Relaxed point defects in InTl3O6 (Ia-3)

Each is one defect in a periodic cell, named by the atoms that it adds and removes. Nearby atoms may have rearranged, and its site needn't be the most stable one. Unless it was free, the lattice is the bulk crystal's, which may come from another functional.

O in place of one Tl atom (In8O49Tl23, charge +1, atomic moments summing to 1.8 μB), loosely relaxed in r2SCAN:
80
Lattice="0 0 -10.4904 0 10.4904 0 10.4904 0 0" pbc="T T T"
Tl 2.68 10.157 -10.424
Tl 0.034 7.828 -10.176
Tl 5.151 2.575 -10.126
O 3.566 1.316 -9.322
O 9.172 1.641 -9.251
O 6.861 3.854 -9.266
O 1.662 6.473 -9.279
O 6.478 6.852 -9.259
O 3.989 8.724 -9.295
O 8.819 9.203 -9.3
O 1.181 3.546 -9.235
O 9.256 6.387 -8.865
O 3.974 4.051 -8.818
O 1.208 9.269 -8.824
O 6.499 0.893 -8.565
In 2.628 2.584 -7.862
Tl 0.378 5.231 -7.867
Tl 5.568 5.233 -7.866
In 7.934 7.782 -7.924
In 2.618 7.877 -7.868
Tl 10.117 10.481 -7.867
O 5.7 0.006 -7.848
In 7.931 2.686 -7.81
O 6.489 9.584 -7.165
O 1.209 1.198 -6.909
O 9.256 4.08 -6.867
O 3.974 6.417 -6.909
O 6.479 3.62 -6.472
O 1.667 3.993 -6.453
O 6.863 6.615 -6.468
O 1.176 6.917 -6.496
O 9.17 8.83 -6.482
O 8.819 1.266 -6.432
O 3.993 1.738 -6.429
O 3.563 9.15 -6.414
Tl 0.036 2.64 -5.557
Tl 5.152 7.888 -5.605
Tl 2.685 0.319 -5.303
Tl 7.843 4.927 -5.227
Tl 2.602 5.59 -5.236
Tl 7.961 10.211 -5.137
Tl 5.219 2.638 -4.891
Tl 0.001 7.867 -4.911
O 8.811 6.483 -4.06
O 6.482 8.84 -4.131
O 1.693 9.24 -4.065
O 6.91 1.255 -3.97
O 1.249 1.631 -4.005
O 9.275 3.572 -3.979
O 3.556 3.999 -4.031
O 4.022 6.897 -3.976
O 4.01 1.196 -3.562
O 6.472 4.025 -3.567
O 1.231 6.459 -3.575
O 9.283 9.261 -3.547
In 7.854 7.83 -2.658
In 2.624 2.611 -2.62
In 7.853 2.637 -2.585
Tl 4.862 5.234 -2.62
Tl 10.147 5.234 -2.621
In 2.625 7.858 -2.616
Tl 0.422 10.482 -2.62
Tl 5.579 10.48 -2.619
O 9.281 1.208 -1.695
O 1.23 4.013 -1.665
O 6.474 6.443 -1.678
O 4.011 9.273 -1.663
O 4.023 3.575 -1.264
O 9.275 6.898 -1.264
O 6.914 9.213 -1.274
O 1.687 1.231 -1.179
O 8.813 3.986 -1.185
O 3.56 6.473 -1.205
O 1.25 8.839 -1.237
O 6.484 1.627 -1.112
Tl 0.001 2.603 -0.331
Tl 5.226 7.831 -0.348
Tl 7.961 0.261 -0.104
Tl 2.604 4.878 -0.003
Tl 7.843 5.539 -0.015

O in place of one Tl atom (In8O49Tl23, charge -1), loosely relaxed in r2SCAN:
80
Lattice="0 0 -10.4904 0 10.4904 0 10.4904 0 0" pbc="T T T"
Tl 2.616 4.868 -10.485
Tl 2.704 10.128 -10.424
Tl 0.042 7.829 -10.17
Tl 5.164 2.532 -10.088
O 3.511 1.357 -9.376
O 3.947 8.642 -9.36
O 6.872 3.852 -9.272
O 1.655 6.459 -9.278
O 6.487 6.835 -9.261
O 8.847 9.205 -9.321
O 9.225 1.653 -9.238
O 1.182 3.556 -9.232
O 9.248 6.405 -8.856
O 3.985 4.06 -8.811
O 1.218 9.265 -8.81
O 6.604 0.929 -8.579
In 2.642 2.586 -7.858
Tl 0.366 5.235 -7.865
Tl 5.587 5.235 -7.867
In 7.905 7.831 -7.93
In 2.646 7.885 -7.875
Tl 10.134 10.48 -7.867
O 5.78 0.034 -7.801
In 7.905 2.64 -7.802
O 6.615 9.556 -7.129
O 1.218 1.203 -6.923
O 9.247 4.068 -6.874
O 3.987 6.409 -6.921
O 6.484 3.637 -6.47
O 1.655 4.007 -6.452
O 6.874 6.62 -6.46
O 1.188 6.913 -6.5
O 9.231 8.814 -6.496
O 8.851 1.265 -6.411
O 3.952 1.817 -6.383
O 3.527 9.121 -6.367
Tl 0.04 2.638 -5.56
Tl 5.167 7.937 -5.643
Tl 2.703 0.335 -5.309
Tl 7.842 4.93 -5.232
Tl 2.618 5.6 -5.248
Tl 7.915 10.186 -5.193
Tl 5.204 2.643 -4.884
Tl 0.012 7.88 -4.911
O 8.81 6.485 -4.057
O 6.469 8.826 -4.1
O 6.907 1.254 -3.985
O 1.231 1.65 -4.002
O 9.265 3.577 -3.976
O 3.528 4.011 -4.007
O 4.029 6.905 -3.999
O 1.659 9.25 -4.049
O 6.465 4.024 -3.565
O 1.222 6.451 -3.584
O 9.252 9.269 -3.56
O 4.003 1.201 -3.529
In 7.849 7.84 -2.652
In 2.615 2.598 -2.604
In 7.848 2.626 -2.589
Tl 4.845 5.233 -2.622
Tl 10.141 5.233 -2.621
In 2.615 7.866 -2.638
Tl 0.397 10.477 -2.62
Tl 5.582 10.478 -2.623
O 9.251 1.197 -1.68
O 1.223 4.012 -1.66
O 6.467 6.441 -1.68
O 4.003 9.269 -1.716
O 9.268 6.892 -1.264
O 6.91 9.213 -1.258
O 1.657 1.212 -1.194
O 4.029 3.562 -1.245
O 8.81 3.982 -1.185
O 3.529 6.453 -1.24
O 1.231 8.813 -1.24
O 6.47 1.638 -1.137
Tl 5.208 7.824 -0.363
Tl 0.011 2.584 -0.333
Tl 7.909 0.282 -0.045
Tl 7.844 5.537 -0.008

O in place of one Tl atom (In8O49Tl23, charge +2, atomic moments summing to 0.9 μB), loosely relaxed in r2SCAN:
80
Lattice="0 0 -10.4904 0 10.4904 0 10.4904 0 0" pbc="T T T"
Tl 2.663 10.095 -10.417
Tl 0.015 7.83 -10.193
Tl 5.196 2.632 -10.132
O 3.552 1.333 -9.295
O 1.631 6.458 -9.298
O 6.468 6.855 -9.273
O 3.972 8.708 -9.272
O 8.818 9.202 -9.306
O 9.168 1.638 -9.244
O 1.176 3.553 -9.228
O 6.874 3.869 -9.243
O 9.24 6.385 -8.874
O 3.977 4.051 -8.83
O 1.2 9.257 -8.827
O 6.489 0.891 -8.562
Tl 0.343 5.233 -7.866
Tl 5.567 5.235 -7.865
In 2.592 7.822 -7.894
In 7.934 7.783 -7.932
Tl 10.111 10.48 -7.867
O 5.709 0.012 -7.848
In 2.595 2.647 -7.834
In 7.934 2.684 -7.799
O 6.479 9.593 -7.172
O 1.2 1.211 -6.908
O 9.24 4.082 -6.855
O 3.976 6.415 -6.899
O 3.97 1.758 -6.458
O 6.467 3.615 -6.459
O 6.872 6.602 -6.488
O 1.174 6.912 -6.503
O 9.164 8.832 -6.489
O 8.82 1.267 -6.426
O 1.633 4.009 -6.431
O 3.548 9.134 -6.436
Tl 5.189 7.843 -5.601
Tl 0.017 2.637 -5.537
Tl 2.663 0.369 -5.314
Tl 7.842 4.921 -5.215
Tl 2.595 5.587 -5.223
Tl 7.974 10.214 -5.129
Tl 5.229 2.635 -4.892
Tl 0 7.866 -4.923
O 8.811 6.485 -4.068
O 6.483 8.838 -4.147
O 1.737 9.247 -4.11
O 6.916 1.25 -3.953
O 1.236 1.637 -3.969
O 9.28 3.575 -3.964
O 3.564 3.991 -4.033
O 4.027 6.895 -3.981
O 4.022 1.2 -3.586
O 6.477 4.018 -3.559
O 1.231 6.467 -3.58
O 9.303 9.262 -3.554
In 7.864 7.831 -2.664
In 2.634 2.608 -2.611
In 7.863 2.635 -2.579
Tl 4.87 5.234 -2.62
Tl 10.153 5.233 -2.62
In 2.635 7.857 -2.628
Tl 0.439 10.479 -2.618
Tl 5.581 10.479 -2.62
O 9.303 1.207 -1.685
O 1.233 4 -1.662
O 6.478 6.448 -1.685
O 4.023 9.269 -1.65
O 4.027 3.575 -1.258
O 9.281 6.894 -1.277
O 1.235 8.827 -1.273
O 6.919 9.217 -1.291
O 8.813 3.983 -1.176
O 3.567 6.48 -1.204
O 1.739 1.22 -1.13
O 6.485 1.628 -1.095
Tl 0.002 2.602 -0.321
Tl 5.236 7.835 -0.348
Tl 7.971 0.256 -0.11
Tl 2.595 4.883 -0.017
Tl 7.845 5.545 -0.025

O in place of one In atom (In7O49Tl24, charge +1, atomic moments summing to 1.8 μB), loosely relaxed in r2SCAN:
80
Lattice="0 0 -10.4904 0 10.4904 0 10.4904 0 0" pbc="T T T"
Tl 7.868 0.35 -10.481
Tl 5.194 2.513 -10.177
Tl 10.467 7.899 -10.137
O 0.989 3.819 -9.489
O 3.709 1.103 -9.425
O 6.702 4.013 -9.28
O 1.64 6.547 -9.288
O 8.833 9.256 -9.259
O 9.241 1.682 -9.237
O 6.441 6.921 -9.24
O 4.011 8.774 -9.249
O 6.481 1.21 -8.842
O 9.175 6.447 -8.845
O 1.244 9.276 -8.812
O 3.704 3.95 -8.512
Tl 0.292 5.22 -7.981
Tl 10.135 0.005 -7.87
In 7.82 2.616 -7.887
In 2.607 7.826 -7.868
In 7.872 7.879 -7.86
Tl 4.864 10.467 -7.872
Tl 5.648 5.291 -7.812
O 2.899 3.173 -7.683
O 9.35 3.988 -6.893
O 4.046 6.418 -6.921
O 6.484 9.267 -6.93
O 2.116 3.924 -6.847
O 1.074 1.084 -6.672
O 8.684 1.215 -6.48
O 6.496 3.621 -6.495
O 1.231 6.705 -6.478
O 9.31 8.781 -6.473
O 3.537 9.156 -6.457
O 6.959 6.515 -6.414
O 4.251 1.448 -6.35
Tl 5.263 7.897 -5.595
Tl 10.357 2.44 -5.547
Tl 2.663 0.368 -5.266
Tl 7.895 4.902 -5.246
Tl 2.691 5.651 -5.196
Tl 7.858 10.105 -5.239
Tl 5.298 2.588 -4.884
Tl 0.03 7.865 -4.903
O 3.554 4.03 -4.066
O 1.694 9.26 -4.054
O 6.948 1.227 -4.015
O 9.265 3.552 -4.029
O 8.84 6.478 -4.02
O 4.095 6.939 -3.983
O 6.475 8.814 -3.983
O 1.213 1.677 -3.938
O 6.459 4.019 -3.589
O 1.268 6.497 -3.579
O 9.264 9.286 -3.567
O 4.011 1.244 -3.506
In 2.639 2.63 -2.626
In 7.855 2.616 -2.621
Tl 4.909 5.248 -2.609
Tl 10.128 5.265 -2.637
In 2.66 7.903 -2.641
In 7.893 7.881 -2.609
Tl 0.369 10.483 -2.635
Tl 5.613 10.484 -2.618
O 1.215 4.022 -1.82
O 9.273 1.225 -1.664
O 6.499 6.459 -1.669
O 4.03 9.266 -1.669
O 6.475 1.653 -1.265
O 1.692 1.236 -1.204
O 8.756 4.03 -1.23
O 3.564 6.477 -1.222
O 9.313 6.937 -1.248
O 1.255 8.857 -1.231
O 6.938 9.24 -1.189
O 4.001 3.621 -1.148
Tl 10.439 2.62 -0.387
Tl 5.254 7.872 -0.354
Tl 2.443 4.948 -0.133
Tl 7.833 5.598 -0.009
Tl 2.621 10.126 -0.002

O in place of one In atom (In7O49Tl24, charge -1), loosely relaxed in r2SCAN:
80
Lattice="0 0 -10.4904 0 10.4904 0 10.4904 0 0" pbc="T T T"
Tl 7.846 0.37 -10.478
Tl 2.622 10.133 -10.486
Tl 5.228 2.652 -10.116
Tl 0.012 7.852 -10.131
O 3.77 1.11 -9.421
O 1.067 3.728 -9.385
O 7.045 3.999 -9.265
O 1.671 6.509 -9.297
O 6.484 6.944 -9.269
O 4.023 8.706 -9.261
O 8.816 9.246 -9.279
O 9.29 1.641 -9.24
O 4.219 4.322 -9.147
O 6.519 1.221 -8.795
O 9.24 6.466 -8.824
O 1.254 9.255 -8.818
Tl 0.365 5.183 -7.961
Tl 4.882 10.431 -8.004
In 7.893 2.624 -7.876
Tl 5.621 5.273 -7.895
In 2.607 7.835 -7.878
In 7.861 7.856 -7.879
Tl 10.099 10.453 -7.886
O 3.018 3.123 -7.124
O 9.347 4.013 -6.874
O 3.989 6.492 -6.878
O 6.454 9.274 -6.935
O 1.031 0.971 -6.696
O 8.689 1.222 -6.452
O 6.465 3.565 -6.487
O 6.902 6.464 -6.471
O 1.19 6.766 -6.503
O 9.25 8.764 -6.473
O 3.593 9.336 -6.491
O 3.667 2.071 -6.402
O 1.931 3.743 -6.379
Tl 10.424 2.473 -5.586
Tl 5.237 7.889 -5.601
Tl 2.519 0.312 -5.252
Tl 7.885 4.88 -5.257
Tl 2.662 5.619 -5.22
Tl 7.841 10.124 -5.239
Tl 5.266 2.666 -4.861
Tl 10.474 7.836 -4.906
O 6.89 1.252 -4.015
O 9.277 3.542 -4.03
O 3.595 4.026 -4.046
O 8.812 6.478 -4.036
O 4.062 6.941 -3.989
O 6.458 8.822 -4.006
O 1.637 9.179 -4.038
O 1.181 1.641 -3.936
O 3.991 1.168 -3.687
O 6.51 4.063 -3.567
O 1.239 6.445 -3.595
O 9.231 9.285 -3.566
In 2.62 2.595 -2.655
Tl 5.579 0.016 -2.606
In 7.858 2.625 -2.612
Tl 4.887 5.227 -2.59
Tl 10.14 5.227 -2.636
In 2.62 7.856 -2.621
In 7.868 7.873 -2.612
Tl 0.338 10.467 -2.596
O 1.252 4.023 -1.758
O 9.234 1.214 -1.66
O 6.496 6.453 -1.68
O 4.003 9.274 -1.694
O 4.037 3.51 -1.339
O 9.293 6.923 -1.255
O 1.659 1.231 -1.212
O 6.444 1.679 -1.235
O 8.815 4.011 -1.25
O 3.554 6.474 -1.234
O 1.217 8.817 -1.24
O 6.912 9.25 -1.204
Tl 10.485 2.618 -0.37
Tl 5.233 7.834 -0.372
Tl 2.596 4.848 -0.029
Tl 7.89 5.597 -0.002

Tl in place of one O atom (In8O47Tl25, charge +3), loosely relaxed in r2SCAN:
80
Lattice="0 0 -10.4904 0 10.4904 0 10.4904 0 0" pbc="T T T"
Tl 7.894 0.332 -10.486
Tl 7.858 5.605 -10.478
Tl 5.228 2.651 -10.221
Tl 10.473 7.872 -10.143
O 1.035 3.687 -9.362
O 3.921 8.654 -9.358
O 1.653 6.476 -9.27
O 8.787 9.24 -9.258
O 3.547 1.16 -9.204
O 9.264 1.653 -9.241
O 6.865 4.017 -9.234
O 6.439 6.969 -9.238
O 9.227 6.444 -8.823
O 1.215 9.276 -8.82
O 6.357 1.29 -8.65
O 3.991 3.838 -8.667
Tl 5.058 10 -8.202
In 2.219 2.575 -8.132
In 7.957 2.67 -7.876
Tl 5.581 5.336 -7.907
Tl 0.31 5.303 -7.824
In 7.915 7.818 -7.826
In 2.551 7.856 -7.837
Tl 10.105 10.448 -7.844
Tl 4.764 2.138 -7.09
O 1.282 1.165 -6.901
O 9.237 4.056 -6.871
O 4.001 6.485 -6.917
O 6.544 9.219 -6.888
O 1.651 3.953 -6.516
O 1.207 6.9 -6.465
O 9.295 8.806 -6.461
O 3.623 9.329 -6.528
O 8.846 1.248 -6.442
O 6.433 3.525 -6.417
O 6.912 6.445 -6.432
Tl 0.001 2.628 -5.555
Tl 5.26 7.852 -5.551
Tl 2.614 5.565 -5.267
Tl 2.592 0.264 -5.247
Tl 7.909 4.926 -5.21
Tl 7.906 10.153 -5.213
Tl 10.481 7.851 -4.865
Tl 5.382 2.716 -4.488
O 1.234 1.624 -4.03
O 9.287 3.583 -3.977
O 3.598 4.005 -4.025
O 8.829 6.511 -4.01
O 4.021 6.914 -4.012
O 6.474 8.842 -4.001
O 1.654 9.212 -4.045
O 6.962 1.246 -3.937
O 3.994 1.19 -3.671
O 1.26 6.428 -3.593
O 9.246 9.295 -3.56
O 6.579 4.141 -3.422
In 2.584 2.623 -2.647
In 7.933 2.631 -2.557
Tl 4.864 5.316 -2.605
Tl 10.141 5.274 -2.606
In 2.6 7.867 -2.638
In 7.889 7.885 -2.606
Tl 5.593 10.45 -2.61
Tl 0.354 10.471 -2.625
O 9.249 1.18 -1.655
O 1.235 4.033 -1.712
O 6.504 6.458 -1.67
O 3.984 9.297 -1.679
O 1.197 8.82 -1.254
O 1.668 1.264 -1.219
O 6.466 1.647 -1.196
O 3.985 3.608 -1.239
O 8.823 4.016 -1.172
O 3.552 6.509 -1.22
O 9.278 6.918 -1.228
O 6.911 9.247 -1.19
Tl 10.444 2.611 -0.424
Tl 5.261 7.834 -0.438
Tl 2.549 4.937 -0.058
Tl 2.561 10.138 -0.03

In in place of one O atom (In9O47Tl24, charge +3), loosely relaxed in r2SCAN:
80
Lattice="0 0 -10.4904 0 10.4904 0 10.4904 0 0" pbc="T T T"
Tl 5.279 2.687 -10.285
Tl 10.476 7.878 -10.141
O 1.053 3.69 -9.352
O 9.278 1.648 -9.267
O 6.875 4.037 -9.269
O 1.656 6.488 -9.257
O 3.927 8.67 -9.346
O 8.795 9.246 -9.252
O 6.449 6.994 -9.245
O 3.61 1.18 -9.04
O 9.235 6.449 -8.826
O 1.226 9.295 -8.81
O 6.358 1.333 -8.623
O 4.048 3.787 -8.569
Tl 5.061 9.982 -8.152
In 2.198 2.592 -8.075
In 8.005 2.695 -7.911
Tl 5.59 5.384 -7.924
Tl 0.312 5.318 -7.809
In 7.931 7.818 -7.818
In 2.551 7.872 -7.819
Tl 10.109 10.45 -7.833
In 4.896 2.231 -7.327
O 1.276 1.163 -6.866
O 9.236 4.072 -6.865
O 3.998 6.493 -6.913
O 6.557 9.211 -6.881
O 8.844 1.259 -6.459
O 6.402 3.512 -6.523
O 1.633 3.964 -6.489
O 1.209 6.91 -6.451
O 9.299 8.812 -6.453
O 3.629 9.328 -6.498
O 6.915 6.444 -6.431
Tl 10.477 2.621 -5.538
Tl 5.258 7.846 -5.536
Tl 2.602 0.275 -5.219
Tl 7.88 4.915 -5.21
Tl 2.61 5.572 -5.248
Tl 7.91 10.157 -5.209
Tl 10.479 7.852 -4.851
Tl 5.296 2.647 -4.629
O 6.927 1.232 -3.967
O 1.219 1.629 -3.997
O 9.259 3.581 -3.989
O 3.572 3.994 -4.008
O 8.815 6.502 -4.016
O 4.015 6.909 -4.001
O 6.472 8.829 -3.998
O 1.661 9.213 -4.033
O 3.968 1.169 -3.606
O 1.248 6.429 -3.577
O 9.247 9.289 -3.557
O 6.51 4.059 -3.507
In 2.581 2.613 -2.623
In 7.905 2.614 -2.596
Tl 4.868 5.292 -2.625
Tl 10.119 5.267 -2.62
In 2.597 7.863 -2.626
In 7.884 7.875 -2.614
Tl 5.591 10.434 -2.618
Tl 0.365 10.462 -2.611
O 9.257 1.183 -1.685
O 1.212 4.024 -1.715
O 6.497 6.437 -1.685
O 3.981 9.293 -1.661
O 1.689 1.262 -1.155
O 6.49 1.615 -1.203
O 3.958 3.622 -1.202
O 8.794 4.004 -1.201
O 3.558 6.496 -1.224
O 9.278 6.92 -1.231
O 1.199 8.818 -1.242
O 6.911 9.231 -1.194
Tl 10.433 2.623 -0.433
Tl 5.254 7.827 -0.444
Tl 2.502 4.963 -0.08
Tl 7.935 0.306 -0.034
Tl 7.868 5.619 -0.005
Tl 2.581 10.141 0

In in place of one O atom (In9O47Tl24, charge +5), loosely relaxed in r2SCAN:
80
Lattice="0 0 -10.4904 0 10.4904 0 10.4904 0 0" pbc="T T T"
Tl 2.608 10.151 -10.475
Tl 0.007 7.882 -10.132
O 3.925 8.768 -9.361
O 9.3 1.593 -9.266
O 0.999 3.731 -9.341
O 6.451 7.014 -9.271
O 6.877 4.038 -9.158
O 1.643 6.518 -9.247
O 8.814 9.2 -9.25
O 6.421 1.264 -8.787
O 3.958 3.994 -8.761
O 9.215 6.426 -8.821
O 1.243 9.331 -8.803
O 3.52 1.167 -8.483
Tl 5.107 9.994 -8.087
In 2.09 2.642 -8.014
Tl 5.471 5.519 -7.991
In 8.033 2.582 -7.887
In 4.988 2.451 -7.816
Tl 0.263 5.334 -7.778
In 7.933 7.799 -7.811
In 2.526 7.908 -7.813
Tl 10.104 10.406 -7.809
O 9.147 4.04 -6.85
O 3.949 6.562 -6.884
O 1.181 1.188 -6.786
O 6.583 9.182 -6.848
O 6.225 3.27 -6.456
O 1.567 3.982 -6.459
O 6.859 6.375 -6.462
O 3.647 9.325 -6.457
O 8.829 1.208 -6.434
O 1.192 6.906 -6.446
O 9.304 8.763 -6.446
Tl 10.442 2.581 -5.49
Tl 5.246 7.837 -5.512
Tl 2.527 0.225 -5.238
Tl 7.882 4.931 -5.202
Tl 2.574 5.572 -5.229
Tl 7.93 10.109 -5.182
Tl 10.473 7.83 -4.826
Tl 5.315 2.634 -4.592
O 3.573 3.974 -4.051
O 6.939 1.191 -3.974
O 9.292 3.596 -3.982
O 8.824 6.492 -3.999
O 3.99 6.899 -3.996
O 6.472 8.778 -3.99
O 1.639 9.17 -4.015
O 1.213 1.579 -3.941
O 3.976 1.164 -3.732
O 1.253 6.4 -3.553
O 6.56 4.083 -3.525
O 9.232 9.282 -3.532
In 7.969 2.578 -2.651
Tl 4.881 5.33 -2.687
Tl 5.591 10.407 -2.664
In 2.592 2.594 -2.647
Tl 10.132 5.259 -2.589
In 2.589 7.848 -2.604
In 7.894 7.854 -2.597
Tl 0.379 10.423 -2.58
O 9.314 1.179 -1.673
O 1.233 3.994 -1.703
O 6.506 6.411 -1.655
O 3.992 9.307 -1.693
O 6.55 1.593 -1.297
O 3.981 3.647 -1.283
O 8.761 3.982 -1.175
O 3.573 6.501 -1.207
O 9.314 6.917 -1.229
O 1.214 8.827 -1.229
O 6.919 9.229 -1.202
O 1.792 1.282 -1.072
Tl 5.248 7.856 -0.458
Tl 10.444 2.613 -0.41
Tl 5.608 3.046 -0.119
Tl 2.481 4.984 -0.082
Tl 7.956 0.267 -0.046
Tl 7.914 5.649 -0.001

In in place of one O atom (In9O47Tl24, charge +4, atomic moments summing to 0.8 μB), loosely relaxed in r2SCAN:
80
Lattice="0 0 -10.4904 0 10.4904 0 10.4904 0 0" pbc="T T T"
Tl 7.869 5.619 -10.488
Tl 2.579 10.139 -10.485
Tl 5.307 2.726 -10.327
Tl 10.476 7.878 -10.138
O 1.033 3.71 -9.358
O 3.923 8.686 -9.355
O 9.283 1.641 -9.271
O 1.655 6.497 -9.253
O 6.862 4.037 -9.232
O 6.447 7.003 -9.244
O 8.796 9.237 -9.246
O 3.612 1.19 -8.941
O 9.231 6.443 -8.825
O 1.229 9.306 -8.809
O 6.378 1.308 -8.656
O 4.018 3.82 -8.597
Tl 5.104 9.947 -8.162
In 2.163 2.609 -8.077
In 8.014 2.678 -7.912
Tl 5.562 5.411 -7.941
Tl 0.302 5.328 -7.8
In 7.939 7.806 -7.809
In 2.545 7.886 -7.817
Tl 10.103 10.444 -7.831
In 4.91 2.257 -7.443
O 1.267 1.172 -6.862
O 9.208 4.07 -6.857
O 3.993 6.514 -6.908
O 6.572 9.2 -6.864
O 8.843 1.255 -6.457
O 6.333 3.448 -6.495
O 1.619 3.969 -6.485
O 3.645 9.348 -6.498
O 6.905 6.414 -6.433
O 1.211 6.915 -6.448
O 9.303 8.805 -6.447
Tl 10.47 2.618 -5.527
Tl 5.261 7.843 -5.523
Tl 2.57 0.251 -5.23
Tl 7.886 4.923 -5.195
Tl 2.604 5.576 -5.246
Tl 7.926 10.151 -5.197
Tl 10.479 7.845 -4.843
Tl 5.31 2.649 -4.611
O 6.931 1.231 -3.969
O 1.22 1.612 -3.992
O 9.264 3.584 -3.984
O 3.582 3.987 -4.03
O 8.82 6.507 -4.007
O 4.012 6.905 -3.998
O 6.477 8.824 -3.994
O 1.657 9.201 -4.025
O 3.977 1.172 -3.665
O 1.251 6.42 -3.572
O 6.525 4.07 -3.508
O 9.249 9.289 -3.549
In 2.584 2.611 -2.64
In 7.914 2.616 -2.596
Tl 4.875 5.297 -2.635
Tl 10.121 5.271 -2.609
In 2.595 7.858 -2.62
In 7.89 7.874 -2.605
Tl 5.591 10.43 -2.629
Tl 0.369 10.451 -2.599
O 9.268 1.185 -1.686
O 1.214 4.013 -1.722
O 6.501 6.434 -1.677
O 3.98 9.305 -1.666
O 6.494 1.613 -1.215
O 3.954 3.626 -1.218
O 8.79 4.004 -1.19
O 3.564 6.496 -1.224
O 9.282 6.917 -1.224
O 1.2 8.816 -1.237
O 6.911 9.234 -1.195
O 1.718 1.262 -1.141
Tl 5.257 7.832 -0.455
Tl 10.436 2.622 -0.436
Tl 2.485 4.974 -0.09
Tl 7.948 0.296 -0.041
